Relaxed structures: Cmce BaSiN2(010) on Fm-3m CeO2(110)

1 cell of BaSiN2(010) on 2 of CeO2(110), with [100] along [001]; the film is strained by +1.2% and −3.2% in the plane and +0.9% along its normal. The learned potential PET-MAD placed the film on the substrate, for up to three pairs of terminations. DFT then relaxed up to 6 Å on each side of the interface, with the rest of the substrate held and the rest of the film rigid, and the same atoms of each slab alone.

The strained slab of Cmce BaSiN2(010) alone (16 Ba, 32 N and 16 Si atoms), relaxed in r2SCAN+rVV10:
64
Lattice="0 5.4222 0 -7.6681 0 0 0 0 34.56" pbc="T T F"
Ba -1.809 0.073 6.855
Ba -6.347 2.786 6.854
N -6.649 0.075 7.542
N -1.506 2.783 7.542
N -4.078 1.43 7.597
N -4.077 4.141 7.599
Si -4.96 0.074 8.104
Si -3.196 2.784 8.104
Si -7.078 0.073 9.264
Si -1.078 2.783 9.264
N -5.396 0.075 9.827
N -2.76 2.783 9.828
N -0.246 1.427 9.856
N -0.242 4.138 9.852
Ba -2.689 0.07 10.588
Ba -5.468 2.786 10.587
Ba -6.514 0.08 12.514
Ba -1.645 2.775 12.515
N -1.544 0.073 13.272
N -4.08 1.429 13.262
N -6.616 2.779 13.27
N -4.081 4.14 13.266
Si -3.233 0.074 13.844
Si -4.928 2.784 13.842
Si -1.093 0.074 14.984
Si -7.067 2.784 14.984
N -2.78 0.073 15.556
N -0.245 1.428 15.565
N -5.379 2.784 15.554
N -0.246 4.139 15.564
Ba -5.48 0.065 16.312
Ba -2.681 2.798 16.312
Ba -6.514 2.791 18.249
Ba -1.645 0.064 18.25
N -6.616 0.068 19.006
N -4.081 1.429 19.001
N -1.544 2.784 19.008
N -4.08 4.14 18.998
Si -4.928 0.073 19.578
Si -3.233 2.785 19.579
Si -7.067 0.072 20.72
Si -1.093 2.785 20.72
N -5.379 0.073 21.29
N -0.246 1.428 21.299
N -2.78 2.784 21.291
N -0.245 4.139 21.3
Ba -2.681 0.087 22.047
Ba -5.48 2.776 22.048
Ba -6.523 0.073 23.979
Ba -1.629 2.79 23.981
N -1.56 0.079 24.741
N -4.082 1.428 24.69
N -6.591 2.789 24.74
N -4.072 4.141 24.695
Si -3.247 0.077 25.298
Si -4.904 2.787 25.297
Si -1.128 0.079 26.46
Si -7.024 2.788 26.46
N -2.82 0.078 27.02
N -0.242 1.433 26.98
N -5.331 2.786 27.018
N -0.244 4.143 26.975
Ba -5.661 0.077 27.8
Ba -2.485 2.788 27.808
